Relaxed structures: Pt2SnBi

Films of Pt2SnBi with (11-20) faces were cut to different thicknesses. Each has the bulk's composition, and bare surfaces. The in-plane lattice was held at the bulk's, and all atoms relaxed.

Pt2SnBi (P-6m2), relaxed in r2SCAN+SOC:
{"group": "P-6m2", "cell": {"a": 4.253, "c": 5.513}, "sites": [["Bi", "1d", "1/3", "2/3", 0.5], ["Pt", "2i", "2/3", "1/3", 0.2438], ["Sn", "1a", 0, 0, 0]]}

The (11-20) surface of Pt2SnBi (P-6m2), 4.2 Å film, relaxed in r2SCAN:
8
Lattice="5.5118 0 0 0 7.3715 0 0 0 15.1206" pbc="T T F"
Sn 0 1.843 6.13
Bi 2.756 5.529 6.134
Pt 1.35 0 7.56
Pt 4.162 0 7.56
Pt 1.35 3.686 7.56
Pt 4.162 3.686 7.56
Bi 2.756 1.843 8.986
Sn 0 5.529 8.991

The (11-20) surface of Pt2SnBi (P-6m2), 4.2 Å film, relaxed in PBEsol:
8
Lattice="5.4698 0 0 0 7.3455 0 0 0 15.1206" pbc="T T F"
Sn 0 1.836 6.13
Bi 2.735 5.51 6.134
Pt 1.341 0 7.561
Pt 4.129 0 7.561
Pt 1.341 3.673 7.559
Pt 4.129 3.673 7.559
Bi 2.735 1.837 8.987
Sn 0 5.508 8.991

The (11-20) surface of Pt2SnBi (P-6m2), 4.2 Å film, relaxed in r2SCAN+SOC:
8
Lattice="5.5125 0 0 0 7.3658 0 0 0 15.1206" pbc="T T F"
Sn 0 1.841 6.137
Bi 2.756 5.524 6.124
Pt 1.349 0 7.56
Pt 4.163 0 7.56
Pt 1.349 3.683 7.56
Pt 4.163 3.683 7.56
Bi 2.756 1.841 8.997
Sn 0 5.524 8.984

The (11-20) surface of Pt2SnBi (P-6m2), 6.4 Å film, relaxed in r2SCAN:
12
Lattice="5.5118 0 0 0 7.3715 0 0 0 17.2411" pbc="T T F"
Bi 2.756 6.075 6.354
Sn 0 1.338 6.686
Pt 1.347 3.724 6.72
Pt 4.164 3.724 6.72
Bi 2.756 2.375 8.621
Sn 0 4.975 8.621
Pt 1.389 7.264 8.621
Pt 4.123 7.264 8.621
Pt 1.347 3.724 10.522
Pt 4.164 3.724 10.522
Sn 0 1.338 10.555
Bi 2.756 6.075 10.887

The (11-20) surface of Pt2SnBi (P-6m2), 6.4 Å film, relaxed in PBEsol:
12
Lattice="5.4698 0 0 0 7.3455 0 0 0 17.2411" pbc="T T F"
Bi 2.735 6.066 6.381
Sn 0 1.343 6.696
Pt 1.343 3.71 6.706
Pt 4.127 3.71 6.706
Bi 2.735 2.364 8.621
Sn 0 4.937 8.621
Pt 1.374 7.23 8.621
Pt 4.096 7.23 8.621
Sn 0 1.343 10.545
Pt 1.343 3.71 10.535
Pt 4.127 3.71 10.535
Bi 2.735 6.066 10.86

The (11-20) surface of Pt2SnBi (P-6m2), 6.4 Å film, relaxed in r2SCAN+SOC:
12
Lattice="5.5125 0 0 0 7.3658 0 0 0 17.2411" pbc="T T F"
Bi 2.756 6.059 6.315
Sn 0 1.332 6.69
Pt 1.34 3.715 6.724
Pt 4.173 3.715 6.724
Bi 2.756 2.381 8.621
Sn 0 4.988 8.621
Pt 1.392 7.273 8.621
Pt 4.12 7.273 8.621
Pt 1.34 3.715 10.517
Pt 4.173 3.715 10.517
Sn 0 1.332 10.551
Bi 2.756 6.059 10.926

The (11-20) surface of Pt2SnBi (P-6m2), 8.5 Å film, relaxed in r2SCAN:
16
Lattice="5.5118 0 0 0 7.3715 0 0 0 19.3617" pbc="T T F"
Bi 2.756 6.053 6.28
Sn 0 1.411 6.53
Pt 1.346 3.77 6.832
Pt 4.166 3.77 6.832
Pt 1.365 7.28 8.449
Pt 4.147 7.28 8.449
Bi 2.756 2.383 8.693
Sn 0 4.911 8.799
Sn 0 1.225 10.562
Bi 2.756 6.069 10.669
Pt 1.365 3.594 10.912
Pt 4.147 3.594 10.912
Pt 1.346 0.084 12.53
Pt 4.166 0.084 12.53
Sn 0 5.096 12.831
Bi 2.756 2.367 13.081

The (11-20) surface of Pt2SnBi (P-6m2), 8.5 Å film, relaxed in PBEsol:
16
Lattice="5.4698 0 0 0 7.3455 0 0 0 19.3617" pbc="T T F"
Bi 2.735 6.047 6.302
Sn 0 1.402 6.569
Pt 1.338 3.759 6.816
Pt 4.132 3.759 6.816
Pt 1.356 7.249 8.471
Pt 4.114 7.249 8.471
Bi 2.735 2.377 8.689
Sn 0 4.886 8.796
Sn 0 1.213 10.566
Bi 2.735 6.05 10.673
Pt 1.356 3.576 10.891
Pt 4.114 3.576 10.891
Pt 1.338 0.086 12.545
Pt 4.132 0.086 12.545
Sn 0 5.075 12.793
Bi 2.735 2.375 13.06

The (11-20) surface of Pt2SnBi (P-6m2), 8.5 Å film, relaxed in r2SCAN+SOC:
16
Lattice="5.5125 0 0 0 7.3658 0 0 0 19.3617" pbc="T T F"
Bi 2.756 6.049 6.246
Sn 0 1.411 6.561
Pt 1.34 3.767 6.829
Pt 4.173 3.767 6.829
Pt 1.363 7.275 8.466
Pt 4.149 7.275 8.466
Bi 2.756 2.38 8.684
Sn 0 4.907 8.803
Sn 0 1.224 10.559
Bi 2.756 6.063 10.678
Pt 1.363 3.592 10.896
Pt 4.149 3.592 10.896
Pt 1.34 0.084 12.533
Pt 4.173 0.084 12.533
Sn 0 5.094 12.801
Bi 2.756 2.366 13.116

The (11-20) surface of Pt2SnBi (P-6m2), 10.6 Å film, relaxed in r2SCAN:
20
Lattice="5.5118 0 0 0 7.3715 0 0 0 21.4823" pbc="T T F"
Bi 2.756 6.1 6.344
Sn 0 1.396 6.581
Pt 1.346 3.779 6.751
Pt 4.166 3.779 6.751
Pt 1.357 7.294 8.538
Pt 4.155 7.294 8.538
Bi 2.756 2.378 8.608
Sn 0 4.937 8.706
Sn 0 1.15 10.741
Pt 1.358 3.635 10.741
Pt 4.154 3.635 10.741
Bi 2.756 6.124 10.741
Sn 0 4.937 12.776
Bi 2.756 2.378 12.874
Pt 1.357 7.294 12.944
Pt 4.155 7.294 12.944
Pt 1.346 3.779 14.731
Pt 4.166 3.779 14.731
Sn 0 1.396 14.901
Bi 2.756 6.1 15.138

The (11-20) surface of Pt2SnBi (P-6m2), 10.6 Å film, relaxed in PBEsol:
20
Lattice="5.4698 0 0 0 7.3455 0 0 0 21.4823" pbc="T T F"
Bi 2.735 6.091 6.366
Sn 0 1.394 6.611
Pt 1.339 3.768 6.747
Pt 4.131 3.768 6.747
Bi 2.735 2.372 8.616
Pt 1.348 7.266 8.552
Pt 4.121 7.266 8.552
Sn 0 4.912 8.713
Sn 0 1.142 10.741
Pt 1.35 3.617 10.741
Pt 4.12 3.617 10.741
Bi 2.735 6.098 10.741
Sn 0 4.912 12.769
Bi 2.735 2.372 12.866
Pt 1.348 7.266 12.93
Pt 4.121 7.266 12.93
Pt 1.339 3.768 14.735
Pt 4.131 3.768 14.735
Sn 0 1.394 14.871
Bi 2.735 6.091 15.116

The (11-20) surface of Pt2SnBi (P-6m2), 10.6 Å film, relaxed in r2SCAN+SOC:
20
Lattice="5.5125 0 0 0 7.3658 0 0 0 21.4823" pbc="T T F"
Bi 2.756 6.095 6.323
Sn 0 1.397 6.597
Pt 1.342 3.772 6.757
Pt 4.17 3.772 6.757
Pt 1.356 7.293 8.547
Pt 4.156 7.293 8.547
Bi 2.756 2.376 8.609
Sn 0 4.938 8.71
Sn 0 1.146 10.741
Pt 1.354 3.627 10.741
Pt 4.158 3.627 10.741
Bi 2.756 6.114 10.741
Sn 0 4.938 12.773
Bi 2.756 2.376 12.873
Pt 1.356 7.293 12.935
Pt 4.156 7.293 12.935
Pt 1.342 3.772 14.726
Pt 4.17 3.772 14.726
Sn 0 1.397 14.885
Bi 2.756 6.095 15.159
